Relaxed point defects in P9Sb2 (C2/c)

Each is one defect in a periodic cell, named by the atoms that it adds and removes. Nearby atoms may have rearranged, and its site needn't be the most stable one. Unless it was free, the lattice is the bulk crystal's, which may come from another functional.

One Sb vacancy (P72Sb15, charge +1), loosely relaxed in r2SCAN+rVV10:
87
Lattice="0 -9.5583 0 -10.2897 0 -0.0318 -3.7835 0 -21.9452" pbc="T T T"
Sb -11.355 -5.68 -21.418
P -3.901 -8.037 -20.974
P -8.698 -3.388 -20.739
P -10.895 -3.287 -20.512
P -5.805 -7.113 -20.369
P -3.778 -5.954 -20.207
P -8.107 -1.318 -20.169
Sb -5.697 -2.11 -19.44
P -13.412 -9.306 -19.325
Sb -10.303 -7.237 -19.182
P -7.989 -4.617 -18.975
P -6.245 -7.926 -18.373
P -11.267 -3.61 -18.361
P -3.244 -6.04 -18.054
P -8.389 -1.294 -17.973
P -4.89 -0.091 -18.043
P -12.433 -7.921 -17.902
P -9.757 -5.142 -17.799
P -10.537 -1.618 -17.71
P -7.178 -3.099 -17.558
P -5.326 -6.156 -17.404
P -10.495 -1.516 -15.52
P -5.25 -6.247 -15.243
P -8.623 -7.514 -15.116
P -11.455 -4.883 -15.121
P -3.546 -2.812 -15.134
P -6.271 -0.066 -15.087
P -12.584 -1.02 -14.981
P -9.766 -3.485 -14.85
P -7.355 -5.742 -14.787
P -4.58 -8.259 -14.697
Sb -10.721 -6.911 -13.793
Sb -5.614 -2.147 -13.79
P -7.857 -9.014 -13.674
P -2.703 -4.234 -13.647
P -12.187 -0.883 -12.806
P -9.753 -3.073 -12.696
P -7.052 -5.713 -12.609
P -4.648 -7.909 -12.536
P -11.893 -2.972 -12.147
P -6.808 -7.839 -12.039
Sb -9.406 -5.39 -11.697
Sb -4.2 -0.705 -11.703
Sb -9.925 -8.796 -10.272
Sb -4.658 -4.069 -10.269
P -7.273 -1.615 -9.954
P -2.207 -6.493 -9.802
P -7.017 -3.739 -9.388
P -9.426 -1.583 -9.432
P -4.361 -6.405 -9.304
P -1.952 -8.606 -9.205
P -6.213 -0.438 -8.322
Sb -8.543 -7.318 -8.194
P -11.432 -5.281 -8.23
Sb -3.33 -2.581 -8.163
P -9.477 -1.231 -7.27
P -6.7 -3.717 -7.214
P -4.41 -6.033 -7.139
P -1.593 -8.542 -7.025
P -7.802 -9.38 -6.921
P -5.443 -1.943 -6.882
P -10.611 -6.766 -6.802
P -2.733 -4.639 -6.804
P -8.791 -3.247 -6.696
P -3.68 -8.006 -6.489
P -8.607 -3.299 -4.528
P -3.515 -7.924 -4.307
P -9.535 -9.481 -4.168
P -1.641 -2.043 -4.193
P -6.929 -6.694 -4.096
P -4.608 -4.468 -4.037
P -10.667 -3.841 -3.985
P -7.856 -1.331 -3.886
P -5.595 -8.401 -3.764
P -2.975 -5.88 -3.658
Sb -8.99 -7.442 -2.77
Sb -3.74 -2.421 -2.782
P -6.218 -5.129 -2.685
P -0.79 -0.616 -2.743
P -10.301 -3.928 -1.813
P -7.854 -1.737 -1.733
P -5.247 -8.463 -1.591
P -2.985 -6.217 -1.505
P -9.993 -1.844 -1.206
P -5.191 -6.296 -1.067
Sb -7.575 -8.971 -0.732
Sb -2.334 -3.886 -0.702

One Sb vacancy (P72Sb15, charge +3), loosely relaxed in r2SCAN+rVV10:
87
Lattice="0 -9.5583 0 -10.2897 0 -0.0318 -3.7835 0 -21.9452" pbc="T T T"
Sb -6.952 -0.323 -21.883
P -9.311 -2.996 -21.197
Sb -11.671 -5.613 -21.138
P -3.997 -7.943 -20.649
P -11.428 -3.12 -20.563
P -6.198 -7.891 -20.414
P -3.802 -5.762 -20.36
P -8.936 -1.025 -20.362
P -8.232 -4.403 -19.838
P -13.433 -8.843 -18.791
Sb -10.557 -6.962 -18.734
P -11.397 -3.255 -18.368
P -6.541 -8.151 -18.277
P -3.755 -5.525 -18.193
P -9.647 -4.58 -18.154
P -8.477 -1.321 -18.225
P -7.748 -3.407 -17.895
P -5.86 -6.106 -17.802
P -10.622 -1.302 -17.682
P -4.926 -9.461 -17.518
P -12.789 -7.181 -17.469
P -5.606 -6.323 -15.663
P -10.505 -1.424 -15.498
P -5.16 -8.512 -15.358
P -3.546 -2.738 -15.304
P -8.888 -7.677 -15.165
P -11.376 -4.871 -15.249
P -6.764 -0.447 -15.204
P -7.66 -5.881 -14.991
P -12.598 -0.944 -14.994
P -9.745 -3.414 -14.895
P -2.725 -4.229 -13.884
Sb -5.624 -2.326 -13.883
Sb -10.879 -6.886 -13.775
P -8.055 -9.127 -13.673
P -4.559 -8.045 -13.169
P -7.077 -5.749 -12.882
P -12.221 -0.943 -12.822
P -9.792 -3.086 -12.722
P -6.633 -7.863 -12.413
P -11.959 -3.06 -12.254
Sb -4.291 -0.663 -11.894
Sb -9.368 -5.432 -11.754
Sb -9.737 -8.843 -10.188
Sb -4.599 -4.113 -10.193
P -2.058 -6.495 -9.771
P -7.179 -1.699 -9.831
P -6.945 -3.827 -9.268
P -9.327 -1.631 -9.299
P -1.796 -8.615 -9.209
P -4.204 -6.442 -9.24
P -11.257 -5.298 -8.197
P -6.089 -0.516 -8.214
Sb -8.367 -7.354 -8.1
Sb -3.235 -2.608 -8.106
P -4.232 -6.064 -7.062
P -6.593 -3.807 -7.091
P -9.354 -1.263 -7.129
P -1.423 -8.588 -7.026
P -7.665 -9.425 -6.814
P -10.468 -6.799 -6.76
P -2.553 -4.654 -6.774
P -5.329 -2.033 -6.778
P -8.659 -3.271 -6.532
P -3.495 -8.061 -6.433
P -8.414 -3.275 -4.36
P -3.167 -8.063 -4.256
P -1.484 -2.031 -4.096
P -9.428 -9.416 -4.014
P -4.299 -4.7 -3.974
P -6.529 -6.977 -3.936
P -10.487 -3.788 -3.818
P -7.755 -1.26 -3.732
P -5.191 -8.695 -3.63
P -2.598 -6.044 -3.61
Sb -3.578 -2.598 -2.741
Sb -8.679 -7.441 -2.618
P -5.848 -5.374 -2.561
P -0.705 -0.569 -2.619
P -10.155 -3.84 -1.636
P -7.781 -1.691 -1.587
P -5.059 -8.511 -1.396
P -2.617 -6.37 -1.441
P -9.926 -1.736 -1.056
P -4.758 -6.398 -0.881
Sb -2.195 -3.998 -0.606
Sb -7.444 -8.976 -0.479

One Sb vacancy (P72Sb15, charge -1), loosely relaxed in r2SCAN+rVV10:
87
Lattice="0 -9.5583 0 -10.2897 0 -0.0318 -3.7835 0 -21.9452" pbc="T T T"
Sb -11.62 -5.501 -21.234
P -4.134 -7.585 -20.967
P -8.819 -3.3 -20.706
P -6.248 -7.713 -20.632
P -11.009 -3.16 -20.397
P -3.649 -5.569 -20.179
P -8.235 -1.248 -20.116
P -13.517 -9.026 -19.49
Sb -5.777 -1.991 -19.515
Sb -10.389 -7.131 -19.159
P -8.052 -4.561 -19
P -6.415 -7.979 -18.494
P -11.321 -3.518 -18.263
P -4.915 -0.002 -18.123
P -3.344 -5.87 -18.02
P -12.553 -7.781 -17.946
P -8.417 -1.264 -17.913
P -9.794 -5.059 -17.777
P -5.471 -6.185 -17.608
P -7.181 -3.069 -17.599
P -10.559 -1.553 -17.611
P -5.336 -6.257 -15.435
P -10.491 -1.493 -15.429
P -8.685 -7.553 -15.152
P -6.3 -0.086 -15.156
P -11.47 -4.882 -15.112
P -3.54 -2.78 -15.143
P -7.419 -5.776 -14.884
P -12.576 -0.999 -14.909
P -4.628 -8.251 -14.829
P -9.79 -3.48 -14.788
Sb -10.766 -6.938 -13.809
Sb -5.631 -2.143 -13.834
P -7.867 -9.032 -13.714
P -2.751 -4.245 -13.667
P -4.654 -7.892 -12.662
P -7.071 -5.713 -12.713
P -12.228 -0.927 -12.732
P -9.817 -3.111 -12.63
P -6.797 -7.826 -12.116
P -11.967 -3.032 -12.109
Sb -9.401 -5.453 -11.725
Sb -4.273 -0.67 -11.73
Sb -9.875 -8.857 -10.299
Sb -4.715 -4.074 -10.309
P -2.177 -6.473 -9.874
P -7.32 -1.68 -9.915
P -9.461 -1.624 -9.357
P -1.917 -8.589 -9.287
P -4.325 -6.401 -9.347
P -7.044 -3.795 -9.328
P -11.391 -5.281 -8.294
P -6.236 -0.482 -8.316
Sb -8.515 -7.364 -8.215
Sb -3.349 -2.589 -8.229
P -4.353 -6.031 -7.184
P -6.687 -3.744 -7.16
P -9.473 -1.25 -7.196
P -1.575 -8.545 -7.111
P -7.796 -9.4 -6.891
P -10.593 -6.772 -6.857
P -2.678 -4.62 -6.867
P -5.422 -1.967 -6.879
P -3.656 -8.027 -6.569
P -8.761 -3.247 -6.599
P -3.444 -8.004 -4.396
P -8.54 -3.258 -4.432
P -1.6 -2.017 -4.062
P -9.534 -9.403 -4.013
P -6.81 -6.753 -4.018
P -4.447 -4.58 -4.02
P -10.599 -3.789 -3.889
P -5.507 -8.508 -3.815
P -2.776 -5.998 -3.798
P -7.858 -1.265 -3.798
Sb -8.842 -7.408 -2.592
P -5.957 -5.294 -2.589
Sb -3.644 -2.597 -2.642
P -0.78 -0.579 -2.594
P -5.066 -8.626 -1.66
P -2.707 -6.439 -1.659
P -10.204 -3.9 -1.731
P -7.816 -1.713 -1.657
P -4.834 -6.516 -1.053
P -9.951 -1.814 -1.088
Sb -7.371 -8.98 -0.639
Sb -2.215 -4.162 -0.635

One Sb vacancy (P72Sb15, charge -3), loosely relaxed in r2SCAN+rVV10:
87
Lattice="0 -9.5583 0 -10.2897 0 -0.0318 -3.7835 0 -21.9452" pbc="T T T"
Sb -11.712 -5.727 -21.254
P -8.965 -3.334 -21.082
P -4.084 -7.796 -20.773
P -8.559 -1.234 -20.655
P -11.098 -3.341 -20.588
P -6.207 -8.046 -20.364
P -3.737 -5.706 -20.211
Sb -5.92 -1.248 -20.065
P -7.932 -4.462 -19.415
P -13.342 -8.995 -19.155
Sb -10.378 -7.125 -19.099
P -8.425 -1.169 -18.454
P -11.189 -3.606 -18.413
P -6.258 -8.116 -18.177
P -7.058 -2.863 -18.193
P -3.383 -5.69 -18.035
P -9.518 -4.986 -18.001
P -10.55 -1.583 -17.86
P -4.719 -0.12 -17.913
P -12.499 -7.521 -17.747
P -5.482 -6.16 -17.569
P -10.423 -1.479 -15.685
P -5.308 -6.224 -15.405
P -11.387 -4.827 -15.265
P -3.487 -2.71 -15.303
P -8.658 -7.504 -15.198
P -6.338 -0.081 -15.179
P -12.505 -0.933 -15.097
P -9.707 -3.428 -14.957
P -7.387 -5.737 -14.868
P -4.652 -8.247 -14.835
Sb -10.762 -6.872 -13.903
Sb -5.567 -2.15 -13.927
P -7.904 -9.008 -13.75
P -2.673 -4.165 -13.836
P -12.168 -0.845 -12.92
P -9.756 -3.029 -12.802
P -4.701 -7.894 -12.667
P -7.1 -5.718 -12.692
P -11.898 -2.943 -12.276
P -6.845 -7.841 -12.114
Sb -9.464 -5.377 -11.777
Sb -4.208 -0.693 -11.808
Sb -9.988 -8.771 -10.281
Sb -4.74 -4.045 -10.312
P -7.388 -1.628 -9.942
P -2.306 -6.468 -9.819
P -7.133 -3.749 -9.384
P -9.54 -1.587 -9.386
P -4.455 -6.384 -9.283
P -2.045 -8.585 -9.229
P -11.507 -5.27 -8.256
P -6.312 -0.453 -8.32
Sb -8.621 -7.309 -8.215
Sb -3.421 -2.555 -8.247
P -6.792 -3.723 -7.22
P -9.557 -1.228 -7.224
P -1.684 -8.526 -7.055
P -4.461 -5.991 -7.122
P -7.882 -9.375 -6.903
P -5.525 -1.957 -6.89
P -10.699 -6.759 -6.815
P -2.785 -4.581 -6.83
P -8.858 -3.241 -6.638
P -3.751 -7.97 -6.481
P -8.572 -3.27 -4.468
P -3.497 -7.907 -4.304
P -9.51 -9.414 -3.975
P -1.611 -2.053 -4.008
P -10.615 -3.838 -3.886
P -7.831 -1.292 -3.865
P -6.882 -6.697 -3.812
P -4.569 -4.497 -3.817
P -5.545 -8.435 -3.69
P -2.879 -5.891 -3.665
P -0.715 -0.658 -2.555
Sb -3.627 -2.522 -2.492
Sb -8.844 -7.537 -2.39
P -6.037 -5.262 -2.361
P -10.188 -3.968 -1.728
P -7.72 -1.813 -1.745
P -5.044 -8.608 -1.564
P -2.76 -6.378 -1.53
P -9.827 -1.908 -1.106
P -4.862 -6.515 -0.883
Sb -7.296 -9.168 -0.509
Sb -2.176 -4.085 -0.528

One Sb vacancy (P72Sb15, charge +2, atomic moments summing to 0.5 μB), loosely relaxed in r2SCAN+rVV10:
87
Lattice="0 -9.5583 0 -10.2897 0 -0.0318 -3.7835 0 -21.9452" pbc="T T T"
Sb -6.951 -0.204 -21.826
Sb -11.688 -5.564 -21.167
P -9.232 -2.967 -21.157
P -4.074 -7.744 -20.886
P -11.363 -3.093 -20.575
P -6.246 -7.697 -20.456
P -3.782 -5.654 -20.269
P -8.888 -1.002 -20.29
P -8.199 -4.415 -19.811
P -13.425 -8.955 -19.271
Sb -10.466 -7.052 -18.919
P -11.392 -3.311 -18.388
P -6.401 -8.262 -18.344
P -9.655 -4.663 -18.16
P -3.603 -5.755 -18.079
P -8.486 -1.349 -18.143
P -4.838 -0.21 -18.105
P -7.767 -3.454 -17.851
P -12.681 -7.54 -17.693
P -10.647 -1.359 -17.668
P -5.696 -6.272 -17.647
P -5.467 -6.303 -15.482
P -10.505 -1.435 -15.49
P -11.36 -4.844 -15.27
P -3.54 -2.707 -15.285
P -8.784 -7.6 -15.168
P -6.401 -0.163 -15.181
P -12.59 -0.918 -14.994
P -4.734 -8.311 -14.911
P -7.537 -5.819 -14.903
P -9.716 -3.413 -14.89
Sb -10.851 -6.887 -13.852
P -2.708 -4.208 -13.889
Sb -5.616 -2.207 -13.892
P -7.956 -9.087 -13.74
P -12.229 -0.898 -12.819
P -4.703 -7.925 -12.74
P -7.13 -5.739 -12.744
P -9.798 -3.083 -12.716
P -11.961 -3.023 -12.264
P -6.845 -7.862 -12.18
Sb -9.458 -5.425 -11.759
Sb -4.269 -0.693 -11.8
Sb -9.847 -8.883 -10.216
Sb -4.649 -4.183 -10.213
P -7.238 -1.722 -9.868
P -2.153 -6.563 -9.751
P -6.995 -3.845 -9.291
P -9.381 -1.658 -9.309
P -1.877 -8.674 -9.164
P -4.291 -6.492 -9.194
P -6.138 -0.532 -8.265
Sb -8.45 -7.381 -8.158
P -11.336 -5.348 -8.201
Sb -3.277 -2.654 -8.157
P -6.627 -3.809 -7.121
P -9.386 -1.273 -7.144
P -1.48 -8.621 -6.991
P -4.293 -6.085 -7.026
P -7.699 -9.426 -6.857
P -10.517 -6.831 -6.766
P -2.61 -4.67 -6.771
P -5.361 -2.035 -6.825
P -8.69 -3.28 -6.549
P -3.543 -8.073 -6.395
P -8.431 -3.288 -4.38
P -3.2 -8.024 -4.224
P -1.479 -2.034 -4.114
P -9.406 -9.424 -4.036
P -4.369 -4.637 -3.974
P -6.562 -6.946 -3.921
P -10.499 -3.804 -3.828
P -7.741 -1.28 -3.764
P -5.218 -8.647 -3.585
P -2.666 -5.982 -3.62
Sb -3.569 -2.563 -2.742
Sb -8.709 -7.445 -2.611
P -5.908 -5.321 -2.555
P -0.683 -0.576 -2.645
P -10.166 -3.851 -1.645
P -7.756 -1.709 -1.616
P -2.667 -6.304 -1.455
P -5.086 -8.449 -1.357
P -9.902 -1.748 -1.082
P -4.804 -6.321 -0.874
Sb -2.203 -3.949 -0.595
Sb -7.467 -8.992 -0.489

One Sb vacancy (P72Sb15, charge -2, atomic moments summing to 0.4 μB), loosely relaxed in r2SCAN+rVV10:
87
Lattice="0 -9.5583 0 -10.2897 0 -0.0318 -3.7835 0 -21.9452" pbc="T T T"
Sb -11.694 -5.697 -21.246
P -8.993 -3.286 -21.055
P -4.076 -7.804 -20.791
P -11.127 -3.315 -20.553
P -8.606 -1.191 -20.577
P -6.198 -8.063 -20.386
P -3.734 -5.714 -20.221
Sb -5.95 -1.258 -20.062
P -7.948 -4.448 -19.425
P -13.328 -9.008 -19.183
Sb -10.373 -7.119 -19.101
P -11.2 -3.627 -18.386
P -8.476 -1.186 -18.382
P -6.252 -8.152 -18.201
P -7.073 -2.861 -18.184
P -3.399 -5.717 -18.04
P -9.519 -4.992 -17.993
P -4.711 -0.159 -17.958
P -12.502 -7.542 -17.756
P -10.585 -1.592 -17.824
P -5.497 -6.189 -17.584
P -10.439 -1.479 -15.643
P -5.318 -6.228 -15.418
P -11.384 -4.832 -15.263
P -3.487 -2.71 -15.298
P -8.661 -7.516 -15.187
P -6.34 -0.077 -15.181
P -12.518 -0.928 -15.077
P -7.397 -5.745 -14.868
P -9.707 -3.434 -14.94
P -4.656 -8.245 -14.834
Sb -10.776 -6.884 -13.901
Sb -5.584 -2.164 -13.947
P -2.681 -4.18 -13.838
P -7.908 -9.026 -13.742
P -12.178 -0.859 -12.892
P -9.767 -3.048 -12.778
P -4.706 -7.905 -12.666
P -7.088 -5.726 -12.692
P -11.915 -2.962 -12.268
P -6.852 -7.85 -12.111
Sb -9.445 -5.38 -11.797
Sb -4.215 -0.701 -11.835
Sb -9.991 -8.783 -10.279
Sb -4.746 -4.066 -10.296
P -7.359 -1.601 -9.947
P -2.29 -6.46 -9.809
P -7.102 -3.724 -9.381
P -9.507 -1.566 -9.387
P -4.436 -6.378 -9.268
P -2.026 -8.575 -9.225
P -6.287 -0.423 -8.324
Sb -8.611 -7.301 -8.206
P -11.494 -5.257 -8.244
Sb -3.407 -2.556 -8.215
P -6.764 -3.706 -7.213
P -9.537 -1.209 -7.222
P -4.452 -5.987 -7.103
P -1.663 -8.525 -7.049
P -7.863 -9.354 -6.906
P -5.506 -1.932 -6.893
P -10.684 -6.751 -6.815
P -2.773 -4.58 -6.812
P -8.834 -3.219 -6.638
P -3.733 -7.973 -6.483
P -8.567 -3.268 -4.472
P -3.488 -7.94 -4.308
P -9.515 -9.412 -3.992
P -1.616 -2.037 -4.035
P -6.86 -6.709 -3.853
P -4.536 -4.528 -3.861
P -10.618 -3.817 -3.898
P -7.838 -1.291 -3.849
P -5.538 -8.453 -3.694
P -2.855 -5.93 -3.669
P -0.728 -0.64 -2.573
Sb -3.636 -2.549 -2.535
Sb -8.834 -7.512 -2.435
P -6.025 -5.26 -2.407
P -10.2 -3.948 -1.737
P -7.735 -1.796 -1.724
P -5.062 -8.599 -1.559
P -2.749 -6.39 -1.532
P -9.85 -1.885 -1.109
P -4.864 -6.497 -0.905
Sb -7.334 -9.125 -0.533
Sb -2.194 -4.092 -0.541

One P vacancy (P71Sb16, charge +1), loosely relaxed in r2SCAN+rVV10:
87
Lattice="0 -9.5583 0 -10.2897 0 -0.0318 -3.7835 0 -21.9452" pbc="T T T"
Sb -11.811 -5.273 -21.395
Sb -6.517 -0.918 -21.258
P -3.979 -7.652 -21.192
P -9.209 -2.97 -20.826
P -6.074 -8.03 -20.503
P -3.911 -5.58 -20.464
P -11.363 -3.001 -20.332
P -8.904 -0.868 -20.322
P -13.455 -8.808 -19.445
Sb -10.44 -6.848 -19.358
P -8.122 -4.082 -19.176
Sb -5.304 -1.847 -18.724
P -5.223 -8.731 -18.576
P -3.69 -5.725 -18.273
P -11.4 -3.46 -18.199
P -8.724 -0.81 -18.12
P -12.577 -7.418 -18.009
P -9.729 -4.868 -17.895
P -5.596 -6.678 -17.664
P -7.504 -2.557 -17.656
P -10.789 -1.423 -17.55
P -5.265 -6.47 -15.501
P -10.447 -1.564 -15.389
P -8.642 -7.661 -15.168
P -11.415 -5.024 -15.103
P -3.479 -2.861 -15.068
P -6.238 -0.278 -15.149
P -4.549 -8.451 -14.881
P -7.346 -5.899 -14.948
P -9.742 -3.592 -14.835
P -12.507 -1.087 -14.779
Sb -10.676 -7.044 -13.753
P -7.8 -9.136 -13.742
P -2.68 -4.374 -13.653
Sb -5.561 -2.27 -13.725
P -6.937 -5.801 -12.785
P -4.538 -8.015 -12.72
P -9.727 -3.194 -12.674
P -12.157 -1.072 -12.611
P -6.684 -7.914 -12.179
P -11.863 -3.197 -12.079
Sb -9.244 -5.51 -11.742
Sb -4.215 -0.745 -11.661
Sb -9.784 -8.901 -10.244
Sb -4.657 -4.115 -10.204
P -2.088 -6.521 -9.843
P -7.25 -1.749 -9.82
P -4.236 -6.46 -9.312
P -9.402 -1.679 -9.311
P -1.832 -8.635 -9.249
P -6.993 -3.864 -9.231
P -11.302 -5.318 -8.271
Sb -8.428 -7.408 -8.157
P -6.177 -0.548 -8.211
Sb -3.296 -2.621 -8.119
P -1.486 -8.584 -7.074
P -4.27 -6.09 -7.147
P -9.443 -1.304 -7.15
P -6.653 -3.816 -7.05
P -7.764 -9.458 -6.824
P -10.513 -6.803 -6.823
P -2.589 -4.686 -6.829
P -5.385 -2.041 -6.77
P -3.568 -8.091 -6.533
P -8.742 -3.297 -6.528
P -3.366 -8.122 -4.359
P -8.579 -3.259 -4.35
P -6.703 -6.843 -4.152
P -9.568 -9.39 -4.058
P -4.289 -4.749 -4.099
P -1.648 -1.934 -4.103
P -10.675 -3.704 -3.852
P -5.44 -8.617 -3.838
P -2.63 -6.15 -3.704
P -7.913 -1.25 -3.732
Sb -8.8 -7.337 -2.785
Sb -3.756 -2.623 -2.824
P -5.896 -5.357 -2.731
P -0.862 -0.464 -2.635
P -5.12 -8.648 -1.654
P -10.373 -3.763 -1.672
P -7.951 -1.613 -1.575
P -2.742 -6.437 -1.528
P -4.893 -6.538 -1.081
P -10.102 -1.666 -1.068
Sb -7.468 -8.836 -0.674
Sb -2.422 -4.037 -0.67

One P vacancy (P71Sb16, charge -1), relaxed in r2SCAN+rVV10:
87
Lattice="0 -9.5583 0 -10.2897 0 -0.0318 -3.7835 0 -21.9452" pbc="T T T"
Sb -6.655 -0.451 -21.286
Sb -11.474 -5.875 -21.076
P -4.304 -7.63 -20.899
P -8.98 -3.15 -20.933
P -11.113 -3.433 -20.456
P -6.453 -7.638 -20.352
P -8.973 -1.004 -20.397
P -3.656 -5.642 -20.162
P -7.846 -4.199 -19.298
Sb -5.189 -1.882 -19.208
P -13.569 -8.441 -19.116
Sb -10.207 -7.157 -18.885
P -11.146 -3.78 -18.288
P -6.498 -8.017 -18.185
P -8.671 -0.984 -18.222
P -3.316 -6.439 -18.097
P -9.378 -5.014 -17.939
P -7.24 -2.625 -17.884
P -4.756 -9.354 -17.842
P -10.717 -1.668 -17.718
P -5.481 -6.161 -17.548
P -10.48 -1.579 -15.538
P -5.312 -6.317 -15.368
P -11.416 -4.966 -15.184
P -3.538 -2.838 -15.168
P -8.662 -7.599 -15.12
P -6.318 -0.171 -15.079
P -12.554 -1.062 -14.963
P -9.748 -3.551 -14.876
P -4.637 -8.328 -14.756
P -7.388 -5.822 -14.828
Sb -10.755 -6.985 -13.807
Sb -5.611 -2.24 -13.794
P -7.894 -9.091 -13.672
P -2.698 -4.315 -13.739
P -12.196 -0.98 -12.786
P -7.069 -5.79 -12.651
P -9.778 -3.148 -12.719
P -4.68 -7.964 -12.595
P -11.92 -3.089 -12.179
P -6.827 -7.904 -12.051
Sb -9.418 -5.465 -11.731
Sb -4.222 -0.752 -11.728
Sb -9.943 -8.874 -10.29
Sb -4.689 -4.159 -10.318
P -7.302 -1.683 -9.976
P -2.217 -6.556 -9.819
P -7.031 -3.8 -9.391
P -9.441 -1.645 -9.398
P -4.362 -6.462 -9.283
P -1.958 -8.661 -9.196
P -6.212 -0.489 -8.379
P -11.416 -5.336 -8.269
Sb -3.318 -2.633 -8.263
Sb -8.55 -7.378 -8.227
P -6.673 -3.752 -7.226
P -9.447 -1.267 -7.24
P -4.376 -6.052 -7.125
P -1.596 -8.582 -7.018
P -7.764 -9.417 -6.942
P -5.403 -1.978 -6.944
P -10.603 -6.807 -6.821
P -2.695 -4.644 -6.847
P -8.743 -3.27 -6.647
P -3.677 -8.032 -6.468
P -8.494 -3.298 -4.483
P -3.484 -7.948 -4.287
P -9.416 -9.463 -4.136
P -1.529 -2.073 -4.145
P -6.847 -6.638 -4
P -4.497 -4.492 -3.986
P -10.544 -3.858 -3.933
P -7.738 -1.325 -3.86
P -5.571 -8.388 -3.7
P -2.84 -5.917 -3.721
Sb -8.919 -7.421 -2.7
Sb -3.585 -2.504 -2.689
P -0.665 -0.625 -2.727
P -6.051 -5.14 -2.562
P -10.15 -3.939 -1.764
P -7.726 -1.7 -1.699
P -2.81 -6.315 -1.574
P -5.211 -8.42 -1.532
P -9.858 -1.843 -1.182
P -4.952 -6.302 -0.976
Sb -2.172 -4.029 -0.652
Sb -7.55 -8.911 -0.636

One P vacancy (P71Sb16, charge -3), loosely relaxed in r2SCAN+rVV10:
87
Lattice="0 -9.5583 0 -10.2897 0 -0.0318 -3.7835 0 -21.9452" pbc="T T T"
Sb -6.539 -0.703 -21.168
P -4.144 -7.784 -21.105
Sb -11.626 -5.693 -21.009
P -9.097 -3.082 -20.776
P -6.261 -7.827 -20.471
P -3.812 -5.73 -20.266
P -11.246 -3.271 -20.286
P -8.911 -0.956 -20.268
P -13.452 -9.293 -19.99
P -7.971 -4.171 -19.154
Sb -5.101 -1.911 -18.97
Sb -10.682 -7.022 -18.677
P -6.148 -8.142 -18.304
P -3.478 -5.789 -18.136
P -11.234 -3.593 -18.119
P -8.638 -0.913 -18.078
P -4.267 -9.258 -18.036
P -9.557 -4.953 -17.822
P -5.576 -6.087 -17.664
P -7.314 -2.607 -17.705
P -10.71 -1.489 -17.604
P -5.353 -6.221 -15.487
P -10.447 -1.487 -15.431
P -8.674 -7.544 -15.151
P -3.491 -2.741 -15.157
P -6.243 -0.079 -15.177
P -11.435 -4.922 -15.148
P -4.588 -8.206 -14.869
P -7.412 -5.759 -14.888
P -12.514 -0.977 -14.859
P -9.763 -3.502 -14.821
Sb -10.749 -6.96 -13.783
Sb -5.599 -2.144 -13.849
P -7.819 -9.034 -13.748
P -2.726 -4.255 -13.723
P -4.617 -7.872 -12.702
P -7.033 -5.72 -12.724
P -9.799 -3.121 -12.666
P -12.202 -0.961 -12.682
P -6.755 -7.835 -12.134
P -11.947 -3.078 -12.125
Sb -9.367 -5.464 -11.734
Sb -4.281 -0.681 -11.735
Sb -9.877 -8.9 -10.343
Sb -4.717 -4.099 -10.328
P -2.181 -6.514 -9.894
P -7.342 -1.74 -9.923
P -4.33 -6.446 -9.361
P -9.483 -1.684 -9.372
P -1.928 -8.629 -9.299
P -7.056 -3.853 -9.33
Sb -8.519 -7.406 -8.276
P -11.4 -5.311 -8.321
Sb -3.351 -2.612 -8.264
P -6.254 -0.536 -8.332
P -4.353 -6.068 -7.201
P -6.702 -3.788 -7.161
P -9.488 -1.292 -7.216
P -1.579 -8.565 -7.128
P -7.815 -9.439 -6.916
P -10.588 -6.795 -6.89
P -2.683 -4.654 -6.886
P -5.429 -2.015 -6.894
P -3.66 -8.062 -6.573
P -8.778 -3.284 -6.601
P -3.462 -8.027 -4.399
P -8.575 -3.274 -4.432
P -9.53 -9.42 -4.001
P -6.832 -6.746 -4.008
P -4.438 -4.595 -4.005
P -1.633 -2.015 -4.027
P -10.637 -3.796 -3.894
P -5.533 -8.506 -3.823
P -2.775 -6.026 -3.789
P -7.858 -1.291 -3.796
Sb -8.845 -7.435 -2.554
P -5.964 -5.296 -2.586
Sb -3.655 -2.633 -2.579
P -0.76 -0.601 -2.573
P -5.106 -8.617 -1.674
P -10.203 -3.94 -1.742
P -7.808 -1.732 -1.651
P -2.72 -6.469 -1.647
P -9.928 -1.866 -1.089
P -4.845 -6.524 -1.048
Sb -7.382 -8.988 -0.558
Sb -2.19 -4.206 -0.567
